Relaxed structures from a DFT study of O on P's site in GaP (F-43m)

They can include metastable forms, forms that only their symmetry keeps from distorting, and reference structures, such as a clean host or a free molecule. Many lattices were held, and may come from another functional. Learned potentials proposed many of the starting structures, and made any amorphous part.

A supercell with the defect (108 Ga, 1 O and 107 P atoms, net moment 1 μB), relaxed in HSE06:
216
Lattice="0 0 16.3558 0 16.3559 0 -16.3559 0 0" pbc="T T T"
Ga -5.466 0.01 0.015
Ga -13.637 2.715 0
Ga -8.189 2.732 0.003
Ga -2.73 2.722 0.004
Ga -10.911 5.455 -0.001
Ga -5.45 5.456 0
Ga -8.171 8.181 0
Ga -2.725 8.183 -0.001
Ga -5.436 10.918 0.006
Ga -13.639 13.625 -0.001
Ga -8.179 13.629 0.004
Ga -2.727 13.627 0.002
Ga -0.018 16.335 0.006
Ga -10.912 16.35 -0.001
P -1.366 9.617 1.28
P -15.073 12.266 1.28
P -15.002 1.349 1.358
P -9.551 1.363 1.363
P -4.098 1.371 1.372
P -12.276 4.088 1.359
P -6.82 4.096 1.363
P -1.365 4.088 1.362
P -15.002 6.822 1.354
P -9.543 6.82 1.359
P -4.087 6.819 1.36
P -12.278 9.545 1.355
P -6.806 9.545 1.358
P -9.543 12.265 1.363
P -4.102 12.289 1.376
P -12.275 14.987 1.361
P -6.827 14.998 1.372
P -1.389 15.002 1.376
Ga -8.19 0.003 2.733
Ga -2.74 0.011 2.741
Ga -10.913 2.727 2.727
Ga -5.459 2.734 2.733
Ga -0.006 2.719 2.723
Ga -13.639 5.455 2.722
Ga -8.183 5.457 2.727
Ga -2.726 5.456 2.724
Ga -10.911 8.183 2.722
Ga -5.451 8.18 2.725
Ga -0.009 8.226 2.674
Ga -13.682 10.909 2.674
Ga -8.175 10.905 2.723
Ga -2.732 10.918 2.709
Ga -10.912 13.625 2.724
Ga -5.467 13.641 2.741
Ga -0.018 13.632 2.709
Ga -13.637 16.35 2.725
P -12.275 1.359 4.09
P -6.82 1.364 4.094
P -1.368 1.37 4.1
P -14.998 4.086 4.084
P -9.545 4.089 4.089
P -4.089 4.096 4.094
P -12.27 6.814 4.083
P -6.816 6.819 4.09
P -1.359 6.842 4.06
P -15.004 9.548 4.074
P -9.542 9.542 4.084
P -4.084 9.545 4.08
P -12.298 12.259 4.061
P -6.826 12.268 4.1
P -1.368 12.268 4.084
P -15.002 14.984 4.08
P -9.552 14.989 4.094
P -4.098 14.998 4.101
Ga -0.006 5.46 5.436
Ga -13.636 8.18 5.44
Ga -2.726 8.181 5.445
Ga -10.916 10.905 5.436
Ga -5.45 10.905 5.449
Ga -0.006 10.907 5.447
Ga -13.637 13.626 5.445
Ga -0.006 16.349 5.449
Ga -5.459 0.003 5.465
Ga -13.638 2.723 5.453
Ga -8.183 2.727 5.457
Ga -2.729 2.733 5.463
Ga -10.907 5.452 5.451
Ga -5.453 5.457 5.457
Ga -8.179 8.182 5.453
Ga -8.189 13.628 5.463
Ga -2.729 13.63 5.453
Ga -10.913 16.353 5.457
P -14.999 1.353 6.817
P -9.544 1.359 6.819
P -4.089 1.364 6.826
P -12.269 4.083 6.814
P -6.815 4.089 6.819
P -1.36 4.093 6.822
P -14.994 6.811 6.806
P -9.54 6.813 6.814
P -4.086 6.82 6.818
P -12.267 9.538 6.806
P -6.81 9.542 6.816
P -1.363 9.539 6.813
P -14.996 12.263 6.813
P -9.549 12.26 6.822
P -4.089 12.265 6.818
P -12.276 14.985 6.818
P -6.821 14.99 6.826
P -1.365 14.989 6.818
Ga -10.908 2.721 8.182
Ga -5.453 2.727 8.187
Ga -0.006 2.707 8.19
Ga -13.633 5.445 8.175
Ga -8.177 5.451 8.182
Ga -2.725 5.455 8.185
Ga -10.901 8.177 8.175
Ga -5.448 8.183 8.185
Ga -0.001 8.171 8.17
Ga -13.627 10.9 8.17
Ga -8.163 10.905 8.189
Ga -2.722 10.903 8.18
Ga -10.911 13.625 8.185
Ga -5.451 13.625 8.186
Ga -0.004 13.622 8.179
Ga -13.639 16.347 8.185
Ga -8.183 16.353 8.188
Ga -2.725 16.35 8.186
P -12.27 1.354 9.544
P -6.816 1.359 9.549
P -14.993 4.075 9.541
P -9.54 4.084 9.543
P -4.085 4.088 9.549
P -12.261 6.805 9.535
P -6.81 6.815 9.544
P -1.359 6.819 9.548
P -14.982 9.525 9.525
P -9.531 9.537 9.54
P -12.275 12.26 9.548
P -1.36 12.26 9.547
P -9.544 14.986 9.55
P -4.086 14.986 9.549
P -1.359 1.331 9.571
P -4.081 9.545 9.552
P -6.787 12.259 9.571
P -15.002 14.981 9.552
Ga -13.636 2.709 10.91
Ga -8.179 2.723 10.912
Ga -2.726 2.715 10.91
Ga -10.901 5.445 10.907
Ga 0 5.44 10.9
Ga -5.448 5.455 10.913
Ga -13.622 8.166 10.897
Ga -8.166 8.18 10.91
Ga -2.72 8.186 10.916
Ga -16.338 10.882 10.887
Ga -10.896 10.9 10.9
Ga -13.642 13.62 10.916
Ga -8.171 13.626 10.911
Ga -2.725 13.625 10.914
Ga -10.911 16.348 10.913
Ga -5.451 16.35 10.911
Ga -5.401 10.909 10.956
Ga -0.01 16.3 10.956
P -15.004 1.344 12.278
P -9.542 1.354 12.272
P -4.084 1.35 12.276
P -12.267 4.076 12.268
P -6.81 4.086 12.272
P -1.363 4.082 12.269
P -14.981 6.795 12.255
P -9.532 6.811 12.268
P -4.081 6.822 12.275
P -12.251 9.525 12.255
P -6.801 9.548 12.278
P -1.334 9.54 12.271
P -14.997 12.234 12.271
P -9.539 12.263 12.27
P -4.006 12.265 12.347
P -1.365 14.906 12.347
P -12.278 14.981 12.275
P -6.806 14.984 12.276
Ga -10.916 2.707 13.636
Ga -5.449 2.719 13.636
Ga -0.006 2.717 13.636
Ga -13.626 5.44 13.63
Ga -2.722 5.45 13.633
Ga -8.163 5.46 13.636
Ga -16.338 8.156 13.612
Ga -10.896 8.17 13.63
Ga -5.401 8.226 13.64
Ga -13.612 10.882 13.613
Ga -8.173 10.906 13.636
Ga -10.905 13.622 13.634
Ga -5.435 13.631 13.648
Ga -13.682 16.3 13.64
Ga -8.175 16.349 13.635
Ga -2.731 16.335 13.647
Ga -2.513 10.986 13.717
Ga -0.087 13.413 13.718
O -1.051 11.95 14.683
P -12.298 1.331 14.989
P -6.826 1.369 14.998
P -1.368 1.354 14.998
P -14.995 4.083 14.993
P -9.548 4.092 14.991
P -4.089 4.088 14.995
P -12.274 6.818 14.989
P -6.787 6.841 14.99
P -1.359 6.817 14.99
P -14.996 9.539 14.965
P -9.539 9.539 14.993
P -4.006 9.617 14.996
P -12.273 12.259 14.99
P -6.811 12.268 14.998
P -15.073 14.906 14.996
P -9.543 14.989 14.995
P -4.102 15.002 15.018
Ga -0.086 10.986 16.145
Ga -0.004 5.449 16.352
Ga -13.641 8.185 16.351
Ga -10.905 10.903 16.352
